Relaxed surfaces of PdCu3Be4 (I4/mmm)

Miller indices refer to the conventional cell with roughly a = 3.8 Å, c = 10.8 Å. A slab's termination, or an adsorbate's site, needn't be the most stable one. Unless it was free, the lattice is the bulk crystal's, which may come from another functional.

A (114) slab (24 Be, 18 Cu and 6 Pd atoms), relaxed in r2SCAN:
48
Lattice="5.4216 0 0 2.7108 7.6905 0 0 0 23.971" pbc="T T F"
Pd 5.422 1.929 7.208
Cu 2.711 5.768 7.207
Cu 5.422 5.763 7.201
Be 4.027 7.672 7.219
Be 6.817 7.672 7.219
Cu 2.711 1.968 7.26
Be 4.076 3.881 7.26
Be 6.767 3.881 7.26
Be 4.063 5.751 9.014
Be 6.78 5.751 9.014
Pd 2.711 0.01 9.119
Be 1.324 1.985 9.099
Be 4.098 1.985 9.099
Cu 2.711 3.858 9.116
Cu 5.422 0.028 9.169
Cu 5.422 3.887 9.161
Cu 2.711 1.977 10.963
Cu 5.422 1.954 11.006
Be 1.364 3.841 11.03
Be 4.057 3.841 11.03
Pd 2.711 5.817 10.992
Cu 5.422 5.788 10.993
Be 1.389 0.083 11.111
Be 4.032 0.083 11.111
Be 1.389 1.967 12.86
Be 4.032 1.967 12.86
Be 4.075 5.9 12.941
Be 6.768 5.9 12.941
Cu 2.711 0.074 13.008
Cu 5.422 0.096 12.965
Pd 5.422 3.924 12.979
Cu 2.711 3.953 12.978
Cu 5.422 2.023 14.802
Cu 2.711 5.854 14.81
Be 1.324 0.065 14.872
Be 4.098 0.065 14.872
Pd 2.711 2.041 14.852
Cu 5.422 5.883 14.855
Be 4.069 3.99 14.957
Be 6.774 3.99 14.957
Cu 2.711 0.082 16.711
Be 4.056 5.86 16.711
Be 6.787 5.86 16.711
Pd 5.422 0.121 16.763
Be 1.316 2.069 16.752
Be 4.106 2.069 16.752
Cu 2.711 3.978 16.77
Cu 5.422 3.973 16.764

A (100) slab (24 Be, 18 Cu and 6 Pd atoms), relaxed in r2SCAN:
48
Lattice="3.8336 0 0 0 10.9089 0 0 0 23.8641" pbc="T T F"
Pd 0 0 7.134
Be 1.917 1.435 7.209
Cu 0 2.787 7.183
Be 1.917 4.072 7.21
Cu 0 5.454 7.189
Be 1.917 6.837 7.21
Cu 0 8.122 7.183
Be 1.917 9.473 7.209
Be 0 1.388 8.979
Be 0 4.068 9.022
Be 0 6.841 9.022
Be 0 9.521 8.979
Cu 1.917 0 9.077
Cu 1.917 2.725 9.104
Pd 1.917 5.454 9.137
Cu 1.917 8.183 9.104
Pd 0 0 10.939
Cu 0 2.738 10.909
Cu 0 8.171 10.909
Be 1.917 1.427 11.014
Be 1.917 4.024 11.044
Cu 0 5.454 10.98
Be 1.917 6.885 11.044
Be 1.917 9.482 11.014
Be 0 1.431 12.82
Be 0 4.028 12.85
Be 0 6.881 12.85
Be 0 9.478 12.82
Cu 1.917 0 12.884
Pd 1.917 5.454 12.925
Cu 1.917 2.717 12.955
Cu 1.917 8.192 12.955
Pd 0 0 14.728
Be 1.917 1.387 14.842
Cu 0 2.729 14.76
Cu 0 5.454 14.788
Cu 0 8.18 14.76
Be 1.917 9.522 14.842
Be 1.917 4.067 14.885
Be 1.917 6.842 14.885
Cu 1.917 0 16.675
Be 0 1.383 16.654
Cu 1.917 2.667 16.681
Be 0 4.019 16.655
Pd 1.917 5.454 16.73
Be 0 6.89 16.655
Cu 1.917 8.242 16.681
Be 0 9.526 16.654

A (001) slab (12 Be, 9 Cu and 3 Pd atoms), relaxed in r2SCAN with the first 8 atoms held:
24
Lattice="3.8336 0 0 0 3.8336 0 0 0 29.3464" pbc="T T F"
Cu 0 0 12.594
Cu 1.917 1.917 12.617
Be 1.917 0 13.914
Be 0 1.917 13.914
Pd 0 0 15.333
Cu 1.917 1.917 15.333
Be 1.917 0 16.752
Be 0 1.917 16.752
Cu 0 0 7.194
Cu 1.917 1.917 7.167
Be 1.917 0 8.441
Be 0 1.917 8.441
Cu 0 0 9.924
Pd 1.917 1.917 9.891
Be 1.917 0 11.298
Be 0 1.917 11.298
Cu 0 0 18.064
Cu 1.917 1.917 18.074
Be 1.917 0 19.36
Be 0 1.917 19.36
Cu 0 0 20.742
Pd 1.917 1.917 20.911
Be 1.917 0 22.001
Be 0 1.917 22.001

A (101) slab (24 Be, 18 Cu and 6 Pd atoms), relaxed in r2SCAN:
48
Lattice="6.0909 0 0 2.4129 7.2777 0 0 0 25.1304" pbc="T T F"
Cu 7.48 5.596 7.378
Be 1.877 3.4 7.793
Be 3.128 7.044 7.792
Cu 3.639 4.833 8.088
Cu 2.489 1.203 8.181
Be 5.405 6.28 8.43
Be 4.245 2.632 8.5
Pd 4.872 0.387 8.924
Pd 6.045 4.068 8.906
Be 6.682 1.829 9.187
Be 1.89 5.424 9.513
Cu 2.445 3.188 9.909
Cu 3.684 6.898 9.926
Be 3.075 1.015 10.335
Be 4.2 4.651 10.296
Cu 4.912 2.411 10.739
Cu 6.054 6.069 10.768
Be 5.534 0.162 11.216
Be 6.736 3.852 11.166
Cu 1.214 1.623 11.587
Cu 2.438 5.252 11.698
Be 3.021 3.032 12.118
Be 4.205 6.693 12.143
Pd 3.678 0.8 12.565
Pd 4.884 4.439 12.565
Be 5.564 2.185 12.987
Be 6.748 5.846 13.012
Cu 1.24 3.626 13.433
Cu 2.464 7.255 13.543
Be 1.822 1.438 13.915
Be 3.033 5.026 13.965
Cu 3.715 2.809 14.363
Cu 4.857 6.466 14.392
Be 4.281 0.585 14.795
Be 5.569 4.227 14.834
Cu 6.085 1.98 15.205
Cu 7.324 5.69 15.221
Be 1.788 3.453 15.618
Be 3.087 7.049 15.944
Pd 2.484 1.213 16.206
Pd 3.724 4.81 16.225
Be 5.524 6.246 16.63
Be 4.364 2.598 16.701
Cu 4.867 0.397 16.95
Cu 6.13 4.044 17.043
Be 6.641 1.834 17.338
Be 7.891 5.478 17.337
Cu 2.289 3.282 17.753

A (116) slab (56 Be, 42 Cu and 14 Pd atoms), relaxed in r2SCAN:
112
Lattice="5.4216 0 0 0 19.5843 0 0 0 24.8686" pbc="T T F"
Cu 2.711 1.476 7.35
Cu 0 1.495 7.382
Be 1.359 13.395 7.616
Be 4.063 13.395 7.616
Be 1.338 3.321 7.695
Be 4.084 3.321 7.695
Pd 0 15.155 7.834
Cu 2.711 15.202 7.909
Pd 0 5.204 8.016
Cu 2.711 5.243 8.08
Be 1.352 17.023 8.309
Be 4.07 17.023 8.309
Be 1.359 7.102 8.398
Be 4.063 7.102 8.398
Cu 0 18.863 8.615
Cu 2.711 18.857 8.603
Cu 0 8.934 8.689
Cu 2.711 8.952 8.7
Be 1.346 10.808 8.92
Be 4.076 10.808 8.92
Be 1.373 1.085 9.123
Be 4.049 1.085 9.123
Pd 2.711 12.671 9.217
Cu 0 12.743 9.302
Cu 0 3.008 9.625
Pd 2.711 3.016 9.595
Be 1.334 14.731 9.7
Be 4.087 14.731 9.7
Be 1.325 4.93 9.904
Be 4.097 4.93 9.904
Cu 0 16.638 10.134
Cu 2.711 16.617 10.109
Cu 2.711 6.763 10.242
Cu 0 6.795 10.256
Be 1.351 8.654 10.487
Be 4.071 8.654 10.487
Be 1.368 18.485 10.456
Be 4.053 18.485 10.456
Pd 0 10.583 10.877
Cu 2.711 10.572 10.901
Pd 0 0.76 11.009
Cu 2.711 0.774 11.02
Be 1.364 12.512 11.236
Be 4.058 12.512 11.236
Be 1.374 2.665 11.525
Be 4.047 2.665 11.525
Cu 0 14.356 11.532
Cu 2.711 14.358 11.498
Cu 0 4.529 11.772
Cu 2.711 4.568 11.783
Be 1.364 16.193 11.935
Be 4.057 16.193 11.935
Be 1.338 6.4 12.071
Be 4.084 6.4 12.071
Cu 0 8.328 12.434
Pd 2.711 8.328 12.434
Cu 0 18.12 12.434
Pd 2.711 18.12 12.434
Be 1.338 10.256 12.798
Be 4.084 10.256 12.798
Be 1.364 0.462 12.933
Be 4.057 0.462 12.933
Cu 0 12.126 13.097
Cu 2.711 12.087 13.085
Cu 0 2.299 13.337
Be 1.374 13.991 13.344
Be 4.047 13.991 13.344
Cu 2.711 2.298 13.371
Be 1.364 4.144 13.633
Be 4.058 4.144 13.633
Cu 2.711 15.882 13.849
Pd 0 15.895 13.86
Pd 0 6.072 13.992
Cu 2.711 6.084 13.968
Be 1.351 8.001 14.382
Be 4.071 8.001 14.382
Be 1.368 17.755 14.413
Be 4.053 17.755 14.413
Cu 0 9.861 14.612
Cu 2.711 9.893 14.627
Cu 0 0.018 14.735
Cu 2.711 0.039 14.759
Be 1.325 11.726 14.964
Be 4.097 11.726 14.964
Be 1.334 1.925 15.169
Be 4.087 1.925 15.169
Cu 0 13.647 15.244
Pd 2.711 13.64 15.273
Cu 0 3.912 15.566
Pd 2.711 3.985 15.652
Be 1.373 15.571 15.746
Be 4.049 15.571 15.746
Be 1.346 5.847 15.948
Be 4.076 5.847 15.948
Cu 0 7.721 16.18
Cu 2.711 7.703 16.169
Cu 0 17.377 16.253
Cu 2.711 17.383 16.265
Be 1.359 9.553 16.471
Be 4.063 9.553 16.471
Be 1.352 19.217 16.559
Be 4.07 19.217 16.559
Cu 2.711 11.413 16.788
Pd 0 11.452 16.853
Pd 0 1.501 17.034
Cu 2.711 1.453 16.96
Be 1.338 13.334 17.173
Be 4.084 13.334 17.173
Be 1.359 3.261 17.252
Be 4.063 3.261 17.252
Cu 0 15.161 17.487
Cu 2.711 15.18 17.519
